Relaxed crystal structures

Co4Sn5 (P4/mmm), relaxed in r2SCAN:
{"group": "P4/mmm", "cell": {"a": 3.184, "c": 16.533}, "sites": [["Co", "2g", 0, 0, 0.3418], ["Co", "2h", 0.5, 0.5, 0.0882], ["Sn", "1a", 0, 0, 0], ["Sn", "2g", 0, 0, 0.1894], ["Sn", "2h", 0.5, 0.5, 0.4121]]}

Co4Sn5 (Fmmm), relaxed in r2SCAN:
{"group": "Fmmm", "cell": {"a": 5.376, "b": 9.139, "c": 25.568}, "sites": [["Co", "8i", 0, 0, 0.5836], ["Co", "16j", 0.25, 0.25, 0.0821], ["Co", "8f", 0.25, 0.25, 0.25], ["Sn", "8h", 0, 0.3336, 0], ["Sn", "8i", 0, 0, 0.0926], ["Sn", "16m", 0, 0.3314, 0.1657], ["Sn", "8i", 0, 0, 0.2177]]}

Co4Sn5 (P-4c2), relaxed in r2SCAN:
{"group": "P-4c2", "cell": {"a": 5.819, "c": 19.007}, "sites": [["Co", "2c", 0, 0, 0], ["Co", "2a", 0, 0, 0.25], ["Co", "4i", 0, 0.5, 0.0537], ["Co", "4i", 0, 0.5, 0.3275], ["Co", "4h", 0.5, 0.5, 0.1397], ["Sn", "4e", 0.311, 0.311, 0.25], ["Sn", "8j", 0.338, 0.2127, 0.0543], ["Sn", "8j", 0.2339, 0.1478, 0.8539]]}

Co4Sn5 (P-3m1), relaxed in r2SCAN:
{"group": "P-3m1", "cell": {"a": 4.86, "c": 88.673}, "sites": [["Co", "2d", "2/3", "1/3", 0.0116], ["Co", "6i", 0.1666, 0.8334, 0.0116], ["Co", "2c", 0, 0, 0.0345], ["Co", "6i", 0.4998, 0.5002, 0.0346], ["Co", "2d", "1/3", "2/3", 0.058], ["Co", "6i", 0.8328, 0.1672, 0.0579], ["Co", "2d", "2/3", "1/3", 0.08], ["Co", "6i", 0.1647, 0.8353, 0.0805], ["Sn", "2d", "1/3", "2/3", 0.1059], ["Sn", "2c", 0, 0, 0.1077], ["Sn", "2c", 0, 0, 0.1409], ["Sn", "2d", "2/3", "1/3", 0.15], ["Sn", "2d", "2/3", "1/3", 0.1824], ["Sn", "2d", "1/3", "2/3", 0.1919], ["Sn", "2d", "1/3", "2/3", 0.2241], ["Sn", "2c", 0, 0, 0.2336], ["Sn", "2c", 0, 0, 0.2658], ["Sn", "2d", "2/3", "1/3", 0.2753], ["Sn", "2d", "2/3", "1/3", 0.3076], ["Sn", "2d", "1/3", "2/3", 0.317], ["Sn", "2d", "1/3", "2/3", 0.3493], ["Sn", "2c", 0, 0, 0.3587], ["Sn", "2c", 0, 0, 0.391], ["Sn", "2d", "2/3", "1/3", 0.4004], ["Sn", "2d", "2/3", "1/3", 0.4327], ["Sn", "2d", "1/3", "2/3", 0.4422], ["Sn", "2d", "1/3", "2/3", 0.4744], ["Sn", "2c", 0, 0, 0.4839]]}

Co4Sn5 (P2/m), relaxed in r2SCAN:
{"group": "P2/m", "cell": {"a": 4.468, "b": 4.819, "c": 80.493, "beta": 88.36}, "sites": [["Co", "2m", 0.1523, 0, 0.0126], ["Co", "2n", 0.1529, 0.5, 0.0125], ["Co", "4o", 0.6524, 0.25, 0.0126], ["Co", "2m", 0.4565, 0, 0.0377], ["Co", "2n", 0.4568, 0.5, 0.0377], ["Co", "4o", 0.9562, 0.2504, 0.0377], ["Co", "2m", 0.7617, 0, 0.0629], ["Co", "2n", 0.7602, 0.5, 0.0631], ["Co", "4o", 0.2609, 0.2491, 0.0628], ["Co", "2m", 0.0676, 0, 0.0876], ["Co", "2n", 0.0725, 0.5, 0.0873], ["Co", "4o", 0.5646, 0.2482, 0.0878], ["Sn", "2m", 0.3603, 0, 0.1164], ["Sn", "2n", 0.7796, 0.5, 0.1151], ["Sn", "2m", 0.8828, 0, 0.1424], ["Sn", "2n", 0.928, 0.5, 0.1626], ["Sn", "2n", 0.4183, 0.5, 0.1842], ["Sn", "2m", 0.4012, 0, 0.2036], ["Sn", "2m", 0.8905, 0, 0.225], ["Sn", "2n", 0.8818, 0.5, 0.2444], ["Sn", "2n", 0.3708, 0.5, 0.2659], ["Sn", "2m", 0.3607, 0, 0.2853], ["Sn", "2m", 0.8496, 0, 0.3067], ["Sn", "2n", 0.8396, 0.5, 0.3261], ["Sn", "2n", 0.3285, 0.5, 0.3475], ["Sn", "2m", 0.3185, 0, 0.3669], ["Sn", "2m", 0.8075, 0, 0.3883], ["Sn", "2n", 0.7975, 0.5, 0.4077], ["Sn", "2n", 0.2864, 0.5, 0.4291], ["Sn", "2m", 0.2765, 0, 0.4485], ["Sn", "2m", 0.7655, 0, 0.4699], ["Sn", "2n", 0.7555, 0.5, 0.4893]]}

Co4Sn5 (P-1), relaxed in r2SCAN:
{"group": "P-1", "cell": {"a": 4.806, "b": 4.808, "c": 77.009, "alpha": 89.24, "beta": 92.09, "gamma": 89.87}, "sites": [["Co", "2i", 0.1314, 0.1228, 0.0118], ["Co", "2i", 0.6314, 0.1223, 0.0117], ["Co", "2i", 0.1323, 0.6227, 0.0119], ["Co", "2i", 0.6326, 0.622, 0.0118], ["Co", "2i", 0.397, 0.3672, 0.0356], ["Co", "2i", 0.8955, 0.3671, 0.0356], ["Co", "2i", 0.3966, 0.867, 0.0355], ["Co", "2i", 0.8949, 0.8678, 0.0355], ["Co", "2i", 0.1628, 0.1111, 0.0589], ["Co", "2i", 0.6615, 0.1133, 0.0591], ["Co", "2i", 0.1568, 0.6115, 0.0588], ["Co", "2i", 0.6584, 0.6133, 0.0591], ["Co", "2i", 0.4211, 0.3584, 0.0826], ["Co", "2i", 0.9264, 0.355, 0.0825], ["Co", "2i", 0.4199, 0.857, 0.0829], ["Co", "2i", 0.9236, 0.8577, 0.0825], ["Sn", "2i", 0.1572, 0.0992, 0.1106], ["Sn", "2i", 0.7033, 0.5981, 0.1097], ["Sn", "2i", 0.598, 0.0785, 0.1379], ["Sn", "2i", 0.5478, 0.5747, 0.1594], ["Sn", "2i", 0.0586, 0.5679, 0.1803], ["Sn", "2i", 0.0763, 0.0636, 0.2009], ["Sn", "2i", 0.5877, 0.0593, 0.2216], ["Sn", "2i", 0.5992, 0.5549, 0.2422], ["Sn", "2i", 0.111, 0.5506, 0.2628], ["Sn", "2i", 0.1233, 0.0462, 0.2835], ["Sn", "2i", 0.6353, 0.0418, 0.3041], ["Sn", "2i", 0.6475, 0.5374, 0.3247], ["Sn", "2i", 0.1595, 0.533, 0.3453], ["Sn", "2i", 0.1716, 0.0286, 0.366], ["Sn", "2i", 0.6836, 0.0242, 0.3866], ["Sn", "2i", 0.6957, 0.5198, 0.4072], ["Sn", "2i", 0.2077, 0.5154, 0.4278], ["Sn", "2i", 0.2198, 0.011, 0.4484], ["Sn", "2i", 0.7319, 0.0066, 0.4691], ["Sn", "2i", 0.744, 0.5022, 0.4897]]}

Co4Sn5 (C2/m), relaxed in r2SCAN:
{"group": "C2/m", "cell": {"a": 8.018, "b": 4.818, "c": 91.676, "beta": 90.34}, "sites": [["Co", "8j", 0.1277, 0.2497, 0.0076], ["Co", "4i", 0.3736, 0, 0.0161], ["Co", "4i", 0.8729, 0, 0.0161], ["Co", "4i", 0.129, 0, 0.0313], ["Co", "4i", 0.6285, 0, 0.0313], ["Co", "8j", 0.3747, 0.2503, 0.0399], ["Co", "8j", 0.1294, 0.2512, 0.055], ["Co", "4i", 0.3755, 0, 0.0636], ["Co", "4i", 0.874, 0, 0.0638], ["Co", "4i", 0.13, 0, 0.078], ["Co", "4i", 0.6304, 0, 0.0787], ["Co", "8j", 0.3751, 0.2476, 0.0872], ["Sn", "4i", 0.1006, 0, 0.1059], ["Sn", "4i", 0.4414, 0, 0.1159], ["Sn", "4i", 0.4201, 0, 0.1473], ["Sn", "4i", 0.7588, 0, 0.157], ["Sn", "4i", 0.7663, 0, 0.1882], ["Sn", "4i", 0.1049, 0, 0.1979], ["Sn", "4i", 0.1081, 0, 0.2291], ["Sn", "4i", 0.4467, 0, 0.2389], ["Sn", "4i", 0.4501, 0, 0.27], ["Sn", "4i", 0.7888, 0, 0.2798], ["Sn", "4i", 0.792, 0, 0.3109], ["Sn", "4i", 0.1308, 0, 0.3207], ["Sn", "4i", 0.1339, 0, 0.3518], ["Sn", "4i", 0.4727, 0, 0.3616], ["Sn", "4i", 0.4758, 0, 0.3927], ["Sn", "4i", 0.8146, 0, 0.4026], ["Sn", "4i", 0.8177, 0, 0.4337], ["Sn", "4i", 0.1565, 0, 0.4435], ["Sn", "4i", 0.1597, 0, 0.4746], ["Sn", "4i", 0.4984, 0, 0.4845]]}

Co4Sn5 (C2/m), relaxed in r2SCAN:
{"group": "C2/m", "cell": {"a": 12.427, "b": 4.024, "c": 26.245, "beta": 104.92}, "sites": [["Co", "2a", 0, 0, 0], ["Co", "4i", -0.006, 0, 0.1989], ["Co", "4i", -0.0082, 0, 0.3997], ["Co", "2c", 0, 0, 0.5], ["Co", "4i", 0.2177, 0, 0.0726], ["Co", "4i", 0.2124, 0, 0.2702], ["Co", "4i", 0.2101, 0, 0.4713], ["Co", "4i", 0.2274, 0, 0.6745], ["Co", "4i", 0.2245, 0, 0.8731], ["Sn", "4i", 0.4295, 0, 0.1387], ["Sn", "4i", 0.4255, 0, 0.3379], ["Sn", "4i", 0.4321, 0, 0.5423], ["Sn", "4i", 0.4412, 0, 0.7403], ["Sn", "4i", 0.4363, 0, 0.9393], ["Sn", "4i", 0.164, 0, 0.1642], ["Sn", "4i", 0.1598, 0, 0.3629], ["Sn", "4i", 0.1858, 0, 0.5693], ["Sn", "4i", 0.176, 0, 0.7663], ["Sn", "4i", 0.1706, 0, 0.966]]}

Co4Sn5 (C2/m), no spin, relaxed in r2SCAN:
{"group": "C2/m", "cell": {"a": 12.239, "b": 4.033, "c": 25.914, "beta": 105.05}, "sites": [["Co", "2a", 0, 0, 0], ["Co", "4i", -0.0066, 0, 0.199], ["Co", "4i", -0.0158, 0, 0.3971], ["Co", "2c", 0, 0, 0.5], ["Co", "4i", 0.2152, 0, 0.067], ["Co", "4i", 0.2089, 0, 0.265], ["Co", "4i", 0.1937, 0, 0.4661], ["Co", "4i", 0.2325, 0, 0.6689], ["Co", "4i", 0.222, 0, 0.8683], ["Sn", "4i", 0.4182, 0, 0.1381], ["Sn", "4i", 0.4082, 0, 0.3371], ["Sn", "4i", 0.4337, 0, 0.543], ["Sn", "4i", 0.4317, 0, 0.7408], ["Sn", "4i", 0.4251, 0, 0.9393], ["Sn", "4i", 0.1648, 0, 0.1614], ["Sn", "4i", 0.1555, 0, 0.3599], ["Sn", "4i", 0.192, 0, 0.5657], ["Sn", "4i", 0.1785, 0, 0.7639], ["Sn", "4i", 0.1715, 0, 0.9628]]}

Co4Sn5 (Cmcm), relaxed in r2SCAN:
{"group": "Cmcm", "cell": {"a": 20.083, "b": 7.071, "c": 4.797}, "sites": [["Co", "8e", 0.195, 0, 0], ["Co", "8e", 0.3999, 0, 0], ["Sn", "4c", 0, 0.3307, 0.25], ["Sn", "8g", 0.2022, 0.3358, 0.25], ["Sn", "8g", 0.4031, 0.3287, 0.25]]}

Co4Sn5 (C2/m), relaxed in r2SCAN:
{"group": "C2/m", "cell": {"a": 62.119, "b": 4.012, "c": 5.252, "beta": 104.47}, "sites": [["Co", "2a", 0, 0, 0], ["Co", "2c", 0, 0, 0.5], ["Co", "4i", 0.2004, 0, -0.3046], ["Co", "4i", 0.3987, 0, -0.0874], ["Co", "4i", 0.0443, 0, 0.3853], ["Co", "4i", 0.2442, 0, 0.6006], ["Co", "4i", 0.4421, 0, 0.8167], ["Co", "4i", 0.645, 0, -0.0085], ["Co", "4i", 0.8433, 0, 0.2092], ["Sn", "4i", 0.1143, 0, 0.8637], ["Sn", "4i", 0.2866, 0, 0.5284], ["Sn", "4i", 0.4851, 0, 0.709], ["Sn", "4i", 0.6874, 0, 0.919], ["Sn", "4i", 0.9121, 0, 0.688], ["Sn", "4i", 0.0364, 0, 0.8657], ["Sn", "4i", 0.234, 0, 1.0743], ["Sn", "4i", 0.4325, 0, 1.2919], ["Sn", "4i", 0.6348, 0, 0.4655], ["Sn", "4i", 0.8332, 0, 0.683]]}

Co4Sn5 (Pnma), relaxed in r2SCAN:
{"group": "Pnma", "cell": {"a": 8.846, "b": 4.221, "c": 17.201}, "sites": [["Co", "4c", 0.1154, 0.25, 0.0965], ["Co", "4c", 0.123, 0.25, 0.2543], ["Co", "4c", 0.136, 0.25, 0.4134], ["Co", "4c", 0.3768, 0.25, 0.1697], ["Sn", "4c", 0.2997, 0.25, 0.6735], ["Sn", "4c", 0.3701, 0.25, 0.0139], ["Sn", "4c", 0.375, 0.25, 0.3237], ["Sn", "4c", 0.3805, 0.25, 0.5003], ["Sn", "4c", 0.4483, 0.25, 0.8363]]}
